Relaxed structures from a DFT study of Co at the (11-22)[1-100] symmetric tilt grain boundary in hcp Ru

They can include metastable forms and reference structures, such as a clean host or a free molecule. Learned potentials proposed many of the starting structures, and made any amorphous part.

A slab (CoRu175, net moment 2.1 μB), relaxed in r2SCAN with the first 24 atoms held:
176
Lattice="9.3673 5.0477 0 0 10.0955 0 0 0 36.82" pbc="T T F"
Ru 3.11 3.058 16.586
Ru 3.917 5.582 16.586
Ru 8.601 5.582 16.586
Ru 3.11 8.106 16.586
Ru 7.793 8.106 16.586
Ru 3.917 10.629 16.586
Ru 8.601 10.63 16.586
Ru 7.793 13.153 16.586
Ru 0.765 2.327 17.836
Ru 1.579 4.851 17.836
Ru 6.262 4.851 17.836
Ru 0.765 7.375 17.836
Ru 5.448 7.375 17.836
Ru 1.579 9.899 17.836
Ru 6.262 9.899 17.836
Ru 5.448 12.423 17.836
Ru 3.112 3.066 19.086
Ru 3.915 5.59 19.086
Ru 8.599 5.59 19.086
Ru 3.112 8.114 19.086
Ru 7.795 8.114 19.086
Ru 3.915 10.637 19.086
Ru 8.599 10.637 19.086
Ru 7.795 13.161 19.086
Ru 1.539 1.993 6.497
Ru 0.804 4.513 6.497
Ru 5.488 4.513 6.497
Ru 1.539 7.041 6.497
Ru 6.223 7.041 6.497
Ru 0.804 9.56 6.497
Ru 5.488 9.56 6.497
Ru 6.223 12.089 6.497
Ru 3.141 3.807 7.472
Ru 3.887 6.331 7.471
Ru 8.57 6.331 7.471
Ru 3.141 8.855 7.472
Ru 7.825 8.855 7.472
Ru 3.887 11.379 7.471
Ru 8.57 11.379 7.471
Ru 7.825 13.903 7.472
Ru 0.764 3.061 8.645
Ru 5.447 3.061 8.645
Ru 1.58 5.585 8.643
Ru 6.264 5.585 8.643
Ru 0.764 8.108 8.645
Ru 5.447 8.108 8.645
Ru 1.58 10.633 8.643
Ru 6.264 10.633 8.643
Ru 3.132 2.359 9.762
Ru 3.895 4.883 9.761
Ru 8.579 4.883 9.761
Ru 3.132 7.407 9.762
Ru 7.815 7.407 9.762
Ru 3.895 9.93 9.761
Ru 8.579 9.93 9.761
Ru 7.815 12.454 9.762
Ru 0.779 1.607 10.931
Ru 1.565 4.131 10.931
Ru 6.249 4.131 10.931
Ru 0.779 6.655 10.931
Ru 5.463 6.655 10.931
Ru 1.565 9.179 10.931
Ru 6.249 9.179 10.931
Ru 5.463 11.703 10.931
Ru 3.905 3.428 12.053
Ru 3.122 5.951 12.052
Ru 7.806 5.951 12.052
Ru 3.905 8.475 12.053
Ru 8.589 8.475 12.053
Ru 3.122 10.999 12.052
Ru 7.806 10.999 12.052
Ru 8.589 13.523 12.053
Ru 1.561 2.684 13.21
Ru 0.783 5.208 13.21
Ru 5.466 5.208 13.21
Ru 1.561 7.731 13.21
Ru 6.245 7.731 13.21
Ru 0.783 10.256 13.21
Ru 5.466 10.256 13.21
Ru 6.245 12.779 13.21
Ru 3.119 4.49 14.332
Ru 7.803 4.49 14.332
Ru 3.91 7.013 14.333
Ru 8.593 7.012 14.333
Ru 3.119 9.538 14.331
Ru 7.803 9.538 14.332
Ru 3.91 12.06 14.333
Ru 8.593 12.06 14.333
Ru 1.58 1.245 15.513
Ru 0.765 3.768 15.511
Ru 5.448 3.768 15.511
Ru 1.579 6.293 15.513
Ru 6.263 6.293 15.513
Ru 0.765 8.816 15.511
Ru 5.448 8.816 15.511
Ru 6.263 11.341 15.513
Ru 1.581 1.253 20.162
Ru 0.763 3.777 20.163
Ru 5.446 3.778 20.164
Ru 1.581 6.301 20.161
Ru 6.264 6.301 20.163
Ru 0.763 8.825 20.164
Ru 5.446 8.825 20.163
Ru 6.264 11.349 20.162
Ru 3.121 4.498 21.345
Ru 7.804 4.498 21.343
Ru 3.908 7.022 21.343
Ru 8.592 7.021 21.342
Ru 3.121 9.545 21.344
Ru 7.805 9.545 21.345
Ru 3.908 12.069 21.343
Ru 8.591 12.069 21.344
Ru 1.563 2.692 22.462
Ru 0.782 5.218 22.462
Ru 5.465 5.218 22.462
Ru 1.563 7.742 22.462
Ru 6.246 7.741 22.461
Ru 0.783 10.266 22.461
Ru 5.467 10.266 22.462
Ru 6.248 12.788 22.462
Ru 3.907 3.426 23.619
Ru 3.122 5.948 23.622
Ru 7.806 5.951 23.619
Ru 3.907 8.475 23.616
Ru 8.59 8.476 23.619
Ru 3.123 11 23.618
Ru 7.806 10.999 23.619
Ru 8.59 13.524 23.616
Ru 0.781 1.632 24.751
Ru 1.559 4.153 24.754
Ru 6.245 4.155 24.756
Ru 0.784 6.68 24.759
Ru 5.469 6.679 24.759
Ru 1.561 9.202 24.759
Ru 6.245 9.202 24.755
Ru 5.468 11.727 24.756
Ru 3.12 2.344 25.885
Ru 3.908 4.867 25.889
Ru 8.59 4.865 25.886
Ru 3.121 7.388 25.891
Ru 7.807 7.392 25.888
Ru 3.911 9.914 25.882
Ru 8.589 9.92 25.886
Ru 7.802 12.435 25.894
Ru 0.801 3.098 27.047
Ru 1.561 10.656 27.042
Ru 5.476 3.095 27.057
Ru 1.555 5.612 27.058
Ru 6.248 5.616 27.061
Ru 0.785 8.136 27.052
Ru 5.476 8.14 27.055
Ru 6.231 10.666 27.061
Ru 3.093 3.789 28.173
Ru 3.926 6.318 28.168
Ru 8.618 6.314 28.166
Ru 3.112 8.835 28.159
Ru 7.795 8.835 28.163
Ru 3.904 11.364 28.162
Ru 8.604 11.354 28.18
Ru 7.792 13.887 28.168
Co 1.553 2.007 29.281
Ru 0.82 4.535 29.342
Ru 1.538 7.074 29.347
Ru 5.481 9.595 29.344
Ru 5.489 4.543 29.355
Ru 6.233 7.07 29.358
Ru 0.833 9.625 29.369
Ru 6.223 12.112 29.351
Ru 3.86 2.709 30.297
Ru 7.831 5.25 30.314
Ru 3.149 5.262 30.305
Ru 3.89 7.785 30.314
Ru 8.615 7.763 30.299
Ru 3.084 10.298 30.307
Ru 7.819 10.285 30.32
Ru 8.575 12.824 30.312

A slab (CoRu175, net moment 2.4 μB), relaxed in r2SCAN with the first 24 atoms held:
176
Lattice="9.3673 5.0477 0 0 10.0955 0 0 0 36.82" pbc="T T F"
Ru 3.11 3.058 16.586
Ru 3.917 5.582 16.586
Ru 8.601 5.582 16.586
Ru 3.11 8.106 16.586
Ru 7.793 8.106 16.586
Ru 3.917 10.629 16.586
Ru 8.601 10.63 16.586
Ru 7.793 13.153 16.586
Ru 0.765 2.327 17.836
Ru 1.579 4.851 17.836
Ru 6.262 4.851 17.836
Ru 0.765 7.375 17.836
Ru 5.448 7.375 17.836
Ru 1.579 9.899 17.836
Ru 6.262 9.899 17.836
Ru 5.448 12.423 17.836
Ru 3.112 3.066 19.086
Ru 3.915 5.59 19.086
Ru 8.599 5.59 19.086
Ru 3.112 8.114 19.086
Ru 7.795 8.114 19.086
Ru 3.915 10.637 19.086
Ru 8.599 10.637 19.086
Ru 7.795 13.161 19.086
Ru 1.539 1.993 6.497
Ru 0.804 4.513 6.497
Ru 5.488 4.513 6.497
Ru 1.539 7.041 6.497
Ru 6.223 7.041 6.497
Ru 0.804 9.561 6.497
Ru 5.488 9.561 6.497
Ru 6.223 12.089 6.497
Ru 3.142 3.807 7.472
Ru 3.887 6.331 7.471
Ru 8.57 6.331 7.471
Ru 3.142 8.855 7.472
Ru 7.825 8.855 7.472
Ru 3.887 11.379 7.471
Ru 8.57 11.379 7.471
Ru 7.825 13.903 7.472
Ru 0.764 3.061 8.645
Ru 5.447 3.061 8.645
Ru 1.58 5.585 8.643
Ru 6.264 5.585 8.643
Ru 0.764 8.108 8.645
Ru 5.447 8.108 8.645
Ru 1.58 10.633 8.643
Ru 6.264 10.633 8.643
Ru 3.132 2.359 9.762
Ru 3.895 4.883 9.761
Ru 8.579 4.883 9.761
Ru 3.132 7.407 9.762
Ru 7.815 7.407 9.762
Ru 3.895 9.93 9.761
Ru 8.579 9.93 9.761
Ru 7.815 12.454 9.762
Ru 0.779 1.607 10.931
Ru 1.565 4.131 10.931
Ru 6.249 4.131 10.931
Ru 0.779 6.655 10.931
Ru 5.463 6.655 10.931
Ru 1.565 9.179 10.931
Ru 6.249 9.179 10.931
Ru 5.463 11.703 10.931
Ru 3.905 3.428 12.053
Ru 3.122 5.952 12.051
Ru 7.806 5.952 12.052
Ru 3.905 8.476 12.053
Ru 8.589 8.475 12.053
Ru 3.122 10.999 12.052
Ru 7.806 10.999 12.052
Ru 8.589 13.523 12.053
Ru 1.561 2.684 13.21
Ru 0.783 5.208 13.21
Ru 5.466 5.208 13.21
Ru 1.561 7.732 13.21
Ru 6.245 7.732 13.21
Ru 0.783 10.256 13.21
Ru 5.466 10.256 13.21
Ru 6.245 12.779 13.21
Ru 3.119 4.49 14.332
Ru 7.803 4.49 14.331
Ru 3.91 7.013 14.333
Ru 8.593 7.013 14.333
Ru 3.119 9.537 14.331
Ru 7.803 9.538 14.332
Ru 3.91 12.06 14.333
Ru 8.593 12.06 14.333
Ru 1.58 1.245 15.513
Ru 0.765 3.768 15.511
Ru 5.449 3.768 15.511
Ru 1.58 6.293 15.513
Ru 6.263 6.293 15.513
Ru 0.765 8.816 15.511
Ru 5.448 8.816 15.511
Ru 6.263 11.341 15.513
Ru 1.581 1.254 20.162
Ru 0.763 3.777 20.164
Ru 5.446 3.778 20.164
Ru 1.581 6.302 20.163
Ru 6.264 6.302 20.164
Ru 0.763 8.825 20.163
Ru 5.446 8.824 20.164
Ru 6.264 11.349 20.162
Ru 3.121 4.498 21.344
Ru 7.804 4.498 21.344
Ru 3.909 7.022 21.341
Ru 8.591 7.021 21.342
Ru 3.122 9.547 21.345
Ru 7.804 9.545 21.344
Ru 3.908 12.067 21.344
Ru 8.592 12.069 21.343
Ru 1.564 2.693 22.462
Ru 0.783 5.217 22.461
Ru 5.467 5.214 22.465
Ru 1.563 7.742 22.459
Ru 6.245 7.741 22.46
Ru 0.782 10.265 22.461
Ru 5.467 10.268 22.46
Ru 6.247 12.787 22.463
Ru 3.905 3.427 23.618
Ru 3.122 5.954 23.62
Ru 7.806 5.95 23.62
Ru 3.907 8.48 23.628
Ru 8.591 8.474 23.618
Ru 3.121 11 23.618
Ru 7.805 10.999 23.619
Ru 8.591 13.522 23.617
Ru 0.786 1.63 24.752
Ru 1.561 4.151 24.751
Ru 6.245 4.154 24.756
Ru 0.782 6.673 24.754
Ru 5.467 6.677 24.755
Ru 1.561 9.202 24.75
Ru 6.242 9.203 24.751
Ru 5.468 11.725 24.754
Ru 3.125 2.351 25.902
Ru 3.907 4.866 25.887
Ru 8.6 4.869 25.891
Ru 3.12 7.391 25.89
Ru 7.803 7.393 25.888
Ru 3.908 9.921 25.892
Ru 8.582 9.917 25.892
Ru 7.807 12.44 25.89
Ru 0.791 3.094 27.045
Ru 5.458 3.095 27.045
Ru 6.239 5.614 27.049
Ru 0.792 8.136 27.044
Ru 5.474 8.138 27.05
Ru 1.554 10.664 27.048
Ru 1.555 5.614 27.053
Ru 6.233 10.667 27.051
Ru 3.12 3.793 28.147
Co 3.924 11.358 28.129
Ru 3.915 6.318 28.18
Ru 8.601 6.319 28.17
Ru 7.794 8.842 28.169
Ru 3.104 8.856 28.171
Ru 8.61 11.36 28.169
Ru 7.789 13.882 28.169
Ru 1.57 1.991 29.325
Ru 0.814 4.534 29.345
Ru 5.492 4.557 29.321
Ru 1.551 7.061 29.329
Ru 6.233 7.076 29.348
Ru 0.792 9.577 29.328
Ru 5.46 9.586 29.317
Ru 6.212 12.095 29.341
Ru 3.913 2.683 30.262
Ru 3.146 5.228 30.319
Ru 7.826 5.244 30.316
Ru 3.868 7.793 30.315
Ru 8.594 7.766 30.306
Ru 3.175 10.313 30.292
Ru 7.824 10.287 30.311
Ru 8.554 12.819 30.314
